Relaxed point defects in Mn2InN (P63/mmc)

Each is one defect in a periodic cell, named by the atoms that it adds and removes. Nearby atoms may have rearranged, and its site needn't be the most stable one. Unless it was free, the lattice is the bulk crystal's, which may come from another functional.

One Mn vacancy (In24Mn47N24, net moment 4.6 μB), relaxed in r2SCAN:
95
Lattice="0 -10.5402 0 9.4516 5.2701 0 0 0 13.9011" pbc="T T T"
N 4.743 -7.889 0.007
N 0 -5.321 0.034
N 6.337 -5.253 0.022
N 1.569 -2.661 0.001
N 4.709 -2.619 0.007
N 3.115 0.017 0.022
N 7.883 2.609 0.001
Mn 1.609 -6.242 1.107
Mn 4.751 -6.226 1.108
Mn 0 -3.641 1.105
Mn 3.162 -3.597 1.103
Mn 6.351 -3.572 1.087
Mn 1.54 -0.987 1.084
Mn 4.701 -0.956 1.108
Mn 7.842 -0.972 1.107
Mn 3.101 1.698 1.087
Mn 6.289 1.673 1.103
Mn 7.912 4.283 1.084
In 0 -7.078 3.421
In 7.904 -4.417 3.42
In 1.547 0.853 3.42
In 3.14 -7.07 3.472
In 1.582 -4.43 3.482
In 4.736 -4.415 3.472
In 0 -1.77 3.471
In 3.139 -1.782 3.478
In 6.312 -1.8 3.472
In 7.87 0.84 3.482
In 4.716 0.855 3.472
In 6.312 3.488 3.478
Mn 0 -8.882 5.835
Mn 1.566 -6.247 5.855
Mn 4.727 -6.242 5.852
Mn 0 -3.612 5.856
Mn 3.155 -3.613 5.851
Mn 6.307 -3.611 5.856
Mn 1.577 -0.973 5.856
Mn 4.725 -0.972 5.852
Mn 7.885 -0.977 5.855
Mn 3.145 1.659 5.856
Mn 6.297 1.657 5.851
Mn 7.874 4.297 5.856
N 4.728 -2.636 6.948
N 0 0 6.948
N 4.724 2.634 6.948
N 1.573 -7.904 6.955
N 0 -5.272 6.963
N 3.154 -5.266 6.955
N 6.302 -5.269 6.959
N 1.578 -2.636 6.95
N 7.879 -2.634 6.955
N 3.15 0.002 6.959
N 6.298 0.004 6.955
N 7.874 2.635 6.95
Mn 0 -1.663 8.047
Mn 1.57 -9.565 8.056
Mn 0 -6.932 8.059
Mn 3.151 -6.926 8.055
Mn 6.301 -6.931 8.054
Mn 1.58 -4.296 8.053
Mn 4.728 -4.29 8.056
Mn 7.881 -4.294 8.056
Mn 3.151 -1.661 8.054
Mn 6.301 -1.656 8.055
Mn 4.723 0.98 8.056
Mn 7.872 0.974 8.053
In 3.139 -8.763 10.447
In 4.73 -6.117 10.43
In 7.881 -6.123 10.434
In 0 -3.495 10.428
In 3.153 -3.489 10.431
In 6.313 -3.492 10.447
In 1.571 -0.852 10.434
In 4.721 -0.847 10.43
In 6.299 1.781 10.431
In 0 -8.754 10.46
In 1.565 -6.131 10.458
In 7.887 -0.861 10.458
Mn 3.196 -6.903 12.795
Mn 6.317 -6.919 12.807
Mn 1.58 -4.323 12.811
Mn 4.746 -4.28 12.813
Mn 0 -1.709 12.786
Mn 3.135 -1.649 12.807
Mn 6.256 -1.633 12.795
Mn 7.872 0.947 12.811
Mn 4.706 0.99 12.813
Mn 1.495 -9.557 12.905
Mn 7.956 -4.287 12.905
Mn 0 -7.081 12.981
N 1.723 -7.831 13.831
N 7.729 -2.561 13.831
N 0 -0.111 13.841
N 3.184 -5.246 13.895
N 6.267 0.024 13.895

One N vacancy (In24Mn48N23, net moment 0.6 μB), relaxed in r2SCAN:
95
Lattice="0 -10.5402 0 9.4516 5.2701 0 0 0 13.9011" pbc="T T T"
N 1.561 -7.934 0.009
N 0 -5.27 0
N 3.162 -5.27 0
N 6.319 -5.27 0
N 7.89 -2.664 0.009
N 4.726 -2.635 0
N 3.133 0 0
N 6.29 0 0
N 4.726 2.635 0
Mn 0 -8.875 1.114
Mn 1.576 -6.242 1.095
Mn 4.727 -6.248 1.098
Mn 0 -3.58 1.09
Mn 3.166 -3.61 1.101
Mn 6.315 -3.607 1.11
Mn 1.623 -0.967 1.1
Mn 4.725 -0.977 1.098
Mn 7.876 -0.972 1.095
Mn 3.136 1.663 1.11
Mn 6.286 1.66 1.101
Mn 7.829 4.303 1.1
In 0 -1.767 3.446
In 0 -7.039 3.472
In 3.146 -7.046 3.475
In 1.574 -4.403 3.471
In 4.731 -4.418 3.478
In 7.882 -4.413 3.471
In 3.157 -1.785 3.478
In 6.305 -1.776 3.475
In 1.57 0.857 3.471
In 4.721 0.852 3.478
In 7.878 0.867 3.471
In 6.294 3.485 3.478
Mn 0 -8.882 5.85
Mn 4.723 -6.246 5.85
Mn 0 -3.607 5.848
Mn 1.574 -0.972 5.844
Mn 4.729 -0.976 5.85
Mn 7.877 4.298 5.844
Mn 1.571 -6.248 5.852
Mn 3.148 -3.611 5.852
Mn 6.301 -3.61 5.854
Mn 7.88 -0.978 5.852
Mn 3.151 1.66 5.854
Mn 6.303 1.659 5.852
N 1.575 -2.63 6.948
N 7.877 2.64 6.948
N 1.575 -7.91 6.953
N 0 -5.27 6.951
N 3.148 -5.27 6.951
N 6.299 -5.27 6.951
N 4.726 -2.635 6.951
N 7.877 -2.64 6.953
N 0 0 6.951
N 3.153 0 6.951
N 6.303 0 6.951
N 4.726 2.635 6.951
Mn 3.148 -6.929 8.049
Mn 6.301 -6.93 8.047
Mn 1.571 -4.292 8.049
Mn 3.151 -1.66 8.047
Mn 6.303 -1.659 8.049
Mn 7.88 0.978 8.049
Mn 1.574 -9.568 8.057
Mn 0 -6.933 8.053
Mn 4.723 -4.294 8.051
Mn 7.877 -4.298 8.057
Mn 0 -1.659 8.051
Mn 4.729 0.976 8.051
In 3.157 -8.755 10.423
In 1.574 -6.137 10.431
In 4.731 -6.122 10.423
In 7.882 -6.127 10.43
In 0 -3.501 10.429
In 3.146 -3.494 10.427
In 6.294 -3.485 10.423
In 1.57 -0.857 10.43
In 4.721 -0.852 10.423
In 7.878 -0.867 10.431
In 6.305 1.776 10.427
In 0 -8.773 10.455
Mn 1.623 -9.573 12.801
Mn 0 -6.961 12.811
Mn 3.166 -6.93 12.8
Mn 6.315 -6.933 12.791
Mn 1.576 -4.298 12.806
Mn 4.727 -4.293 12.803
Mn 7.829 -4.303 12.801
Mn 0 -1.665 12.788
Mn 3.136 -1.663 12.791
Mn 6.286 -1.66 12.8
Mn 4.725 0.977 12.803
Mn 7.876 0.972 12.806
N 1.561 -2.606 13.892
N 7.89 2.664 13.892
